Relaxed crystal structures

ZnGaOF3 (Pmn21), relaxed in r2SCAN+rVV10:
{"group": "Pmn2_1", "cell": {"a": 3.063, "b": 9.126, "c": 4.641}, "sites": [["Ga", "2a", 0, 0.9027, 0], ["Zn", "2a", 0, 0.3691, 0.0279], ["O", "2a", 0, 0.0283, 0.3153], ["F", "2a", 0, 0.2175, 0.711], ["F", "2a", 0, 0.5297, 0.3301], ["F", "2a", 0, 0.7249, 0.7507]]}

ZnSbO3Cl (R-3), relaxed in r2SCAN+rVV10:
{"group": "R-3", "cell": {"a": 5.212, "c": 31.377}, "sites": [["Sb", "6c", 0, 0, 0.3333], ["Zn", "6c", 0, 0, 0.0652], ["Cl", "6c", 0, 0, 0.1316], ["O", "18f", 0.356, 0, 0.034]]}

ZnSbO3F (Cm), relaxed in r2SCAN+rVV10:
{"group": "Cm", "cell": {"a": 9.066, "b": 6.547, "c": 9.405, "beta": 133.12}, "sites": [["Sb", "2a", 0, 0, 0.17], ["Sb", "2a", 0.0069, 0, 0.8478], ["Sb", "2a", 0.5005, 0, 0.0023], ["Zn", "2a", 0.0368, 0, 0.5166], ["Zn", "2a", 0.4924, 0, 0.3275], ["Zn", "2a", 0.4937, 0, 0.6618], ["O", "2a", 0.1933, 0, 0.1322], ["O", "2a", 0.1945, 0, 0.8083], ["O", "2a", 0.1961, 0, 0.4477], ["O", "2a", 0.8074, 0, 0.875], ["O", "2a", 0.7984, 0, 0.1923], ["F", "2a", 0.8118, 0, 0.5583], ["O", "4b", 0.0022, 0.3048, 0.1633], ["O", "4b", -0.0115, 0.3017, 0.833], ["F", "4b", 0.0086, 0.3016, 0.5037]]}

TlZnOF3 (Pmn21), relaxed in r2SCAN+rVV10:
{"group": "Pmn2_1", "cell": {"a": 3.37, "b": 9.783, "c": 4.788}, "sites": [["Tl", "2a", 0, 0.8785, 0], ["Zn", "2a", 0, 0.3895, 0.0157], ["O", "2a", 0, 0.0599, 0.2604], ["F", "2a", 0, 0.2387, 0.7365], ["F", "2a", 0, 0.5331, 0.304], ["F", "2a", 0, 0.6877, 0.7209]]}

ZnVO3F (Pca21), relaxed in r2SCAN+rVV10:
{"group": "Pca2_1", "cell": {"a": 5.567, "b": 9.102, "c": 4.827}, "sites": [["V", "4a", 0.0683, 0.8711, 0.753], ["Zn", "4a", 0.9311, 0.6364, 0.2525], ["O", "4a", 0.15, 0.7759, 0.4503], ["O", "4a", 0.8753, 0.7544, 0.8988], ["O", "4a", 0.8864, 0.0057, 0.5974], ["F", "4a", 0.1478, 0.4912, 0.0782]]}

ZnSbO3F (Pca21), relaxed in r2SCAN+rVV10:
{"group": "Pca2_1", "cell": {"a": 5.657, "b": 9.293, "c": 5.13}, "sites": [["Sb", "4a", 0.0815, 0.8642, 0.75], ["Zn", "4a", 0.9038, 0.6281, 0.2293], ["O", "4a", 0.1466, 0.7664, 0.4213], ["O", "4a", 0.8536, 0.7466, 0.9042], ["O", "4a", 0.8638, 0.0099, 0.5797], ["F", "4a", 0.1302, 0.4936, 0.0592]]}

ZnSbO3F (Cm), relaxed in r2SCAN+rVV10:
{"group": "Cm", "cell": {"a": 14.133, "b": 6.589, "c": 7.27, "beta": 92.83}, "sites": [["Sb", "2a", 0.7, 0, 0.7], ["Sb", "2a", 0.3004, 0, 0.2858], ["Sb", "2a", 0.497, 0, -0.0061], ["Sb", "2a", 0.6937, 0, 0.2018], ["Sb", "2a", 0.2971, 0, 0.7913], ["Zn", "2a", 0.8916, 0, 0.8988], ["Zn", "2a", 0.0932, 0, 0.0902], ["Zn", "2a", 0.4974, 0, 0.4995], ["Zn", "2a", 0.8924, 0, 0.4106], ["Zn", "2a", 0.0948, 0, 0.6077], ["O", "2a", 0.8305, 0, 0.6444], ["O", "2a", 0.6393, 0, 0.4467], ["O", "2a", 0.4337, 0, 0.2334], ["O", "2a", 0.2383, 0, 0.0378], ["O", "2a", 0.3522, 0, 0.5433], ["O", "2a", 0.5634, 0, 0.7596], ["O", "2a", 0.75, 0, 0.9614], ["O", "4b", 0.092, 0.3066, 0.107], ["O", "4b", 0.8989, 0.3099, 0.8898], ["O", "4b", 0.2896, 0.2982, 0.2915], ["O", "4b", 0.6985, 0.3046, 0.7056], ["F", "2a", 0.031, 0, 0.8415], ["F", "2a", 0.9544, 0, 0.1606], ["F", "2a", 0.1637, 0, 0.3567], ["F", "4b", 0.4994, 0.3064, 0.4945]]}

ZnVO3F (C2/m), relaxed in r2SCAN+rVV10:
{"group": "C2/m", "cell": {"a": 9.304, "b": 3.401, "c": 9.011, "beta": 106.88}, "sites": [["V", "4i", 0.886, 0, 0.1114], ["Zn", "4i", 0.2368, 0, 0.3498], ["O", "4i", 0.0731, 0, 0.1559], ["O", "4i", 0.8435, 0, 0.2792], ["O", "4i", 0.6597, 0, 0.9573], ["F", "4i", 0.3582, 0, 0.5674]]}

ZnVO3F (Pmn21), relaxed in r2SCAN+rVV10:
{"group": "Pmn2_1", "cell": {"a": 2.833, "b": 9.31, "c": 4.714}, "sites": [["V", "2a", 0, 0.8649, 0.98], ["Zn", "2a", 0, 0.3638, -0.001], ["O", "2a", 0, 0.0244, 0.3422], ["O", "2a", 0, 0.2126, 0.6934], ["O", "2a", 0, 0.7398, 0.7231], ["F", "2a", 0, 0.5224, 0.3046]]}

ZnSbO3F (Immm), relaxed in r2SCAN+rVV10:
{"group": "Immm", "cell": {"a": 6.569, "b": 6.598, "c": 18.655}, "sites": [["Zn", "2a", 0, 0, 0], ["Zn", "2c", 0.5, 0.5, 0], ["Zn", "4i", 0, 0, 0.1666], ["Zn", "4j", 0.5, 0, 0.0841], ["Sb", "4i", 0, 0, 0.3324], ["Sb", "4j", 0.5, 0, 0.4164], ["Sb", "4j", 0.5, 0, 0.2512], ["O", "8m", 0.199, 0, 0.2525], ["O", "8m", 0.196, 0, 0.4134], ["O", "4g", 0, 0.3097, 0], ["O", "8l", 0, 0.3068, 0.1653], ["O", "8l", 0, 0.3028, 0.3288], ["F", "8m", 0.1969, 0, 0.0825], ["F", "4h", 0, 0.3062, 0.5]]}

ZnSbO3F (P-1), relaxed in r2SCAN+rVV10:
{"group": "P-1", "cell": {"a": 4.614, "b": 17.014, "c": 5.095, "alpha": 89.63, "beta": 90.51, "gamma": 90.81}, "sites": [["Sb", "2i", 0.0032, 0.053, 0.2484], ["Zn", "2i", 0.5059, 0.1069, 0.7473], ["Sb", "2i", 0.5085, 0.2173, 0.2415], ["Sb", "2i", 0.0209, 0.2794, 0.7441], ["Zn", "2i", 0.0271, 0.3882, 0.2201], ["Zn", "2i", 0.4842, 0.4451, 0.751], ["O", "2i", 0.2283, 0.0342, 0.9285], ["O", "2i", 0.7769, 0.035, 0.5703], ["O", "2i", 0.2729, 0.1301, 0.4069], ["O", "2i", 0.7398, 0.1297, 0.0888], ["O", "2i", 0.2678, 0.2018, 0.9186], ["O", "2i", 0.7466, 0.2075, 0.5696], ["O", "2i", 0.25, 0.2928, 0.4134], ["O", "2i", 0.7648, 0.2922, 0.0593], ["O", "2i", 0.2268, 0.3669, 0.8939], ["F", "2i", 0.7788, 0.3667, 0.5642], ["F", "2i", 0.2648, 0.4678, 0.4099], ["F", "2i", 0.7298, 0.4615, 0.0802]]}
